Relaxed structures from a DFT study of Ru(cyclo[CCHCHCHCH]) adsorbed on Ru(0001) precovered with 3.9 O per nm²

They can include metastable forms and reference structures, such as a clean host or a free molecule. Learned potentials proposed many of the starting structures, and made any amorphous part.

A slab (C5H4O4Ru65), relaxed in rev-vdW-DF2 with the first 32 atoms held:
78
Lattice="10.8425 0 0 -5.4212 9.3898 0 0 0 25" pbc="T T F"
Ru 0 1.565 6
Ru 2.711 1.565 6
Ru 5.421 1.565 6
Ru 8.132 1.565 6
Ru -1.355 3.912 6
Ru 1.355 3.912 6
Ru 4.066 3.912 6
Ru 6.777 3.912 6
Ru -2.711 6.26 6
Ru 0 6.26 6
Ru 2.711 6.26 6
Ru 5.421 6.26 6
Ru -4.066 8.607 6
Ru -1.355 8.607 6
Ru 1.355 8.607 6
Ru 4.066 8.607 6
Ru 1.355 0.783 8.138
Ru 4.066 0.783 8.138
Ru 6.777 0.783 8.138
Ru 9.487 0.783 8.138
Ru 0 3.13 8.138
Ru 2.711 3.13 8.138
Ru 5.421 3.13 8.138
Ru 8.132 3.13 8.138
Ru -1.355 5.477 8.138
Ru 1.355 5.477 8.138
Ru 4.066 5.477 8.138
Ru 6.777 5.477 8.138
Ru -2.711 7.825 8.138
Ru 0 7.825 8.138
Ru 2.711 7.825 8.138
Ru 5.421 7.825 8.138
Ru -1.35 3.914 10.24
Ru 1.353 8.596 10.248
Ru 5.422 1.546 10.287
Ru 0.018 1.584 10.284
Ru 2.709 1.571 10.277
Ru 8.122 1.581 10.274
Ru 1.363 3.899 10.271
Ru 4.069 3.907 10.264
Ru 6.803 3.916 10.268
Ru -2.703 6.269 10.302
Ru -0.016 6.272 10.311
Ru 2.708 6.271 10.272
Ru 5.431 6.276 10.264
Ru -4.054 8.595 10.255
Ru -1.356 8.587 10.272
Ru 4.069 8.583 10.278
Ru 9.488 0.783 12.293
Ru 5.51 3.051 12.318
Ru 1.379 5.469 12.328
Ru 4.039 5.573 12.32
Ru 1.317 0.875 12.386
Ru 4.061 0.872 12.432
Ru 6.81 0.867 12.373
Ru 0.084 3.09 12.393
Ru 2.669 3.103 12.397
Ru 8.08 3.089 12.368
Ru -1.365 5.521 12.393
Ru 6.71 5.452 12.429
Ru -0.02 7.79 12.448
Ru 2.788 7.782 12.373
Ru 5.354 7.811 12.364
Ru -2.694 7.782 12.453
O -1.348 3.895 13.546
O -4.158 8.647 13.572
O 1.465 8.648 13.563
O -1.353 8.698 13.651
Ru 4.064 3.884 14.264
C 5.989 5.022 14.391
H 6.837 2.978 14.915
H 4.609 6.755 14.907
C 6.117 3.766 15.129
C 4.946 5.742 15.123
C 5.189 3.728 16.218
C 4.464 4.95 16.214
H 5.054 2.899 16.909
H 3.672 5.232 16.904

A slab (C5H4O4Ru65), relaxed in rev-vdW-DF2 with the first 32 atoms held:
78
Lattice="10.8425 0 0 -5.4212 9.3898 0 0 0 25" pbc="T T F"
Ru 0 1.565 6
Ru 2.711 1.565 6
Ru 5.421 1.565 6
Ru 8.132 1.565 6
Ru -1.355 3.912 6
Ru 1.355 3.912 6
Ru 4.066 3.912 6
Ru 6.777 3.912 6
Ru -2.711 6.26 6
Ru 0 6.26 6
Ru 2.711 6.26 6
Ru 5.421 6.26 6
Ru -4.066 8.607 6
Ru -1.355 8.607 6
Ru 1.355 8.607 6
Ru 4.066 8.607 6
Ru 1.355 0.783 8.138
Ru 4.066 0.783 8.138
Ru 6.777 0.783 8.138
Ru 9.487 0.783 8.138
Ru 0 3.13 8.138
Ru 2.711 3.13 8.138
Ru 5.421 3.13 8.138
Ru 8.132 3.13 8.138
Ru -1.355 5.477 8.138
Ru 1.355 5.477 8.138
Ru 4.066 5.477 8.138
Ru 6.777 5.477 8.138
Ru -2.711 7.825 8.138
Ru 0 7.825 8.138
Ru 2.711 7.825 8.138
Ru 5.421 7.825 8.138
Ru 8.134 1.563 10.232
Ru 6.813 3.921 10.248
Ru -4.06 8.605 10.233
Ru 5.436 1.538 10.276
Ru 0.015 1.553 10.275
Ru 2.708 1.558 10.264
Ru -1.366 3.925 10.29
Ru 1.371 3.93 10.276
Ru 4.051 3.918 10.251
Ru 2.701 6.242 10.28
Ru -2.694 6.265 10.279
Ru 0.008 6.257 10.251
Ru 5.441 6.263 10.287
Ru -1.349 8.602 10.304
Ru 1.335 8.615 10.297
Ru 4.084 8.608 10.277
Ru 5.449 3.147 12.248
Ru 0.051 3.084 12.305
Ru 4.049 5.512 12.347
Ru 2.768 7.798 12.306
Ru 6.712 0.729 12.396
Ru 1.297 0.833 12.382
Ru 4.146 0.839 12.426
Ru 9.511 0.773 12.362
Ru 2.679 3.121 12.42
Ru 8.167 3.198 12.369
Ru -1.44 5.439 12.396
Ru 1.406 5.444 12.398
Ru -2.704 7.806 12.388
Ru 5.333 7.8 12.376
Ru -0.021 7.93 12.409
Ru 6.788 5.401 12.456
O -0.022 6.274 13.531
O -4.101 8.596 13.55
O 8.118 1.559 13.55
O 3.41 2.021 13.981
Ru 4.211 3.788 14.412
C 6.095 5.004 14.407
H 4.725 6.742 14.893
H 6.969 2.966 14.953
C 5.081 5.743 15.133
C 6.261 3.761 15.179
C 4.625 4.971 16.247
C 5.381 3.761 16.303
H 3.827 5.258 16.93
H 5.277 2.968 17.039

A slab (C5H4O4Ru65), relaxed in rev-vdW-DF2 with the first 32 atoms held:
78
Lattice="10.8425 0 0 -5.4212 9.3898 0 0 0 25" pbc="T T F"
Ru 0 1.565 6
Ru 2.711 1.565 6
Ru 5.421 1.565 6
Ru 8.132 1.565 6
Ru -1.355 3.912 6
Ru 1.355 3.912 6
Ru 4.066 3.912 6
Ru 6.777 3.912 6
Ru -2.711 6.26 6
Ru 0 6.26 6
Ru 2.711 6.26 6
Ru 5.421 6.26 6
Ru -4.066 8.607 6
Ru -1.355 8.607 6
Ru 1.355 8.607 6
Ru 4.066 8.607 6
Ru 1.355 0.783 8.138
Ru 4.066 0.783 8.138
Ru 6.777 0.783 8.138
Ru 9.487 0.783 8.138
Ru 0 3.13 8.138
Ru 2.711 3.13 8.138
Ru 5.421 3.13 8.138
Ru 8.132 3.13 8.138
Ru -1.355 5.477 8.138
Ru 1.355 5.477 8.138
Ru 4.066 5.477 8.138
Ru 6.777 5.477 8.138
Ru -2.711 7.825 8.138
Ru 0 7.825 8.138
Ru 2.711 7.825 8.138
Ru 5.421 7.825 8.138
Ru 4.074 3.906 10.246
Ru 0 6.276 10.226
Ru -1.34 8.601 10.244
Ru -0.021 1.55 10.251
Ru 2.721 1.573 10.268
Ru 5.414 1.579 10.296
Ru 8.148 1.56 10.283
Ru -1.354 3.896 10.276
Ru 1.37 3.904 10.278
Ru 6.777 3.898 10.264
Ru 5.425 6.243 10.29
Ru -2.716 6.267 10.288
Ru 2.716 6.262 10.273
Ru -4.056 8.619 10.274
Ru 1.336 8.606 10.266
Ru 4.068 8.603 10.27
Ru 1.333 0.822 12.344
Ru 6.762 0.768 12.314
Ru 2.733 3.139 12.349
Ru -1.34 5.468 12.341
Ru 1.331 5.504 12.342
Ru 2.657 7.801 12.35
Ru 4.065 0.808 12.365
Ru -0.002 3.126 12.354
Ru 8.166 3.116 12.355
Ru 4.014 5.544 12.433
Ru 6.821 5.551 12.388
Ru 5.532 7.731 12.379
Ru -2.792 7.806 12.385
Ru 9.454 0.831 12.47
Ru 5.386 3.089 12.452
Ru 0.061 7.839 12.469
O 6.86 3.948 13.589
O -1.444 8.655 13.598
O 4.006 3.968 13.661
O -0.008 6.183 13.662
Ru 4.133 8.192 14.221
C 10.308 0.617 14.502
C 0.923 0.902 14.499
C 9.616 1.888 14.548
C 1.066 2.339 14.55
C -0.227 2.962 14.549
H 1.984 2.854 14.837
H 1.665 0.226 14.931
H 8.6 2.025 14.918
H -0.409 3.963 14.944

A slab (C5H4O4Ru65), relaxed in rev-vdW-DF2 with the first 32 atoms held:
78
Lattice="10.8425 0 0 -5.4212 9.3898 0 0 0 25" pbc="T T F"
Ru 0 1.565 6
Ru 2.711 1.565 6
Ru 5.421 1.565 6
Ru 8.132 1.565 6
Ru -1.355 3.912 6
Ru 1.355 3.912 6
Ru 4.066 3.912 6
Ru 6.777 3.912 6
Ru -2.711 6.26 6
Ru 0 6.26 6
Ru 2.711 6.26 6
Ru 5.421 6.26 6
Ru -4.066 8.607 6
Ru -1.355 8.607 6
Ru 1.355 8.607 6
Ru 4.066 8.607 6
Ru 1.355 0.783 8.138
Ru 4.066 0.783 8.138
Ru 6.777 0.783 8.138
Ru 9.487 0.783 8.138
Ru 0 3.13 8.138
Ru 2.711 3.13 8.138
Ru 5.421 3.13 8.138
Ru 8.132 3.13 8.138
Ru -1.355 5.477 8.138
Ru 1.355 5.477 8.138
Ru 4.066 5.477 8.138
Ru 6.777 5.477 8.138
Ru -2.711 7.825 8.138
Ru 0 7.825 8.138
Ru 2.711 7.825 8.138
Ru 5.421 7.825 8.138
Ru 2.718 1.56 10.231
Ru 6.787 3.9 10.248
Ru 4.074 8.603 10.227
Ru -0.008 1.548 10.283
Ru 5.412 1.557 10.281
Ru 8.136 1.559 10.285
Ru -1.366 3.932 10.256
Ru 1.368 3.928 10.3
Ru 4.056 3.909 10.271
Ru -2.673 6.253 10.277
Ru 0.001 6.257 10.251
Ru 2.7 6.257 10.281
Ru 5.399 6.274 10.268
Ru -4.081 8.614 10.277
Ru -1.335 8.618 10.298
Ru 1.356 8.594 10.302
Ru 6.725 0.78 12.337
Ru -0.029 3.075 12.305
Ru 5.46 3.142 12.317
Ru 6.759 5.547 12.277
Ru -2.768 7.807 12.311
Ru 4.146 0.73 12.395
Ru 1.344 0.77 12.365
Ru 9.509 0.859 12.384
Ru 8.159 3.113 12.424
Ru 2.691 3.19 12.371
Ru 1.443 5.433 12.403
Ru 4.065 5.397 12.446
Ru 2.707 7.814 12.382
Ru 5.498 7.818 12.372
Ru 0.015 7.894 12.398
Ru -1.438 5.432 12.463
O 2.745 1.565 13.556
O 0.075 6.283 13.553
O 4.096 8.629 13.554
O -2.109 4.176 14.053
Ru 6.798 4.082 14.421
C 4.756 5.022 14.405
H 4.045 2.921 14.873
H 5.987 6.855 14.956
C 4.684 3.766 15.121
C 5.706 5.828 15.185
C 5.567 3.8 16.248
C 6.173 5.089 16.313
H 5.75 2.972 16.931
H 6.888 5.433 17.056

A slab (C5H4O4Ru65), relaxed in rev-vdW-DF2 with the first 32 atoms held:
78
Lattice="10.8425 0 0 -5.4212 9.3898 0 0 0 25" pbc="T T F"
Ru 0 1.565 6
Ru 2.711 1.565 6
Ru 5.421 1.565 6
Ru 8.132 1.565 6
Ru -1.355 3.912 6
Ru 1.355 3.912 6
Ru 4.066 3.912 6
Ru 6.777 3.912 6
Ru -2.711 6.26 6
Ru 0 6.26 6
Ru 2.711 6.26 6
Ru 5.421 6.26 6
Ru -4.066 8.607 6
Ru -1.355 8.607 6
Ru 1.355 8.607 6
Ru 4.066 8.607 6
Ru 1.355 0.783 8.138
Ru 4.066 0.783 8.138
Ru 6.777 0.783 8.138
Ru 9.487 0.783 8.138
Ru 0 3.13 8.138
Ru 2.711 3.13 8.138
Ru 5.421 3.13 8.138
Ru 8.132 3.13 8.138
Ru -1.355 5.477 8.138
Ru 1.355 5.477 8.138
Ru 4.066 5.477 8.138
Ru 6.777 5.477 8.138
Ru -2.711 7.825 8.138
Ru 0 7.825 8.138
Ru 2.711 7.825 8.138
Ru 5.421 7.825 8.138
Ru -2.695 6.268 10.247
Ru 1.357 8.602 10.235
Ru 0.022 1.574 10.279
Ru 2.697 1.57 10.254
Ru 5.429 1.554 10.282
Ru 8.106 1.57 10.277
Ru -1.351 3.916 10.255
Ru 1.358 3.896 10.253
Ru 4.07 3.909 10.264
Ru 6.802 3.93 10.293
Ru -0.016 6.263 10.306
Ru 2.711 6.266 10.28
Ru 5.448 6.267 10.29
Ru -4.052 8.6 10.252
Ru -1.361 8.591 10.308
Ru 4.059 8.582 10.279
Ru 4.037 0.815 12.327
Ru 9.482 0.779 12.292
Ru 5.489 3.055 12.337
Ru 1.371 5.435 12.325
Ru 4.037 5.561 12.335
Ru 1.341 0.861 12.382
Ru 6.762 0.861 12.378
Ru 0.07 3.074 12.383
Ru 2.645 3.092 12.374
Ru 8.076 3.053 12.38
Ru -1.345 5.517 12.443
Ru -2.664 7.808 12.446
Ru -0.04 7.802 12.383
Ru 2.779 7.771 12.378
Ru 5.33 7.816 12.378
Ru 6.696 5.43 12.6
O 1.375 8.613 13.539
O -1.343 3.802 13.562
O -4.147 8.661 13.565
O -2.683 6.267 13.718
Ru 3.94 3.834 14.276
C 5.817 4.921 14.45
H 6.674 2.881 14.97
H 4.476 6.682 14.965
C 5.954 3.667 15.187
C 4.798 5.666 15.184
C 5.012 3.635 16.263
C 4.299 4.867 16.261
H 4.858 2.806 16.948
H 3.502 5.149 16.944
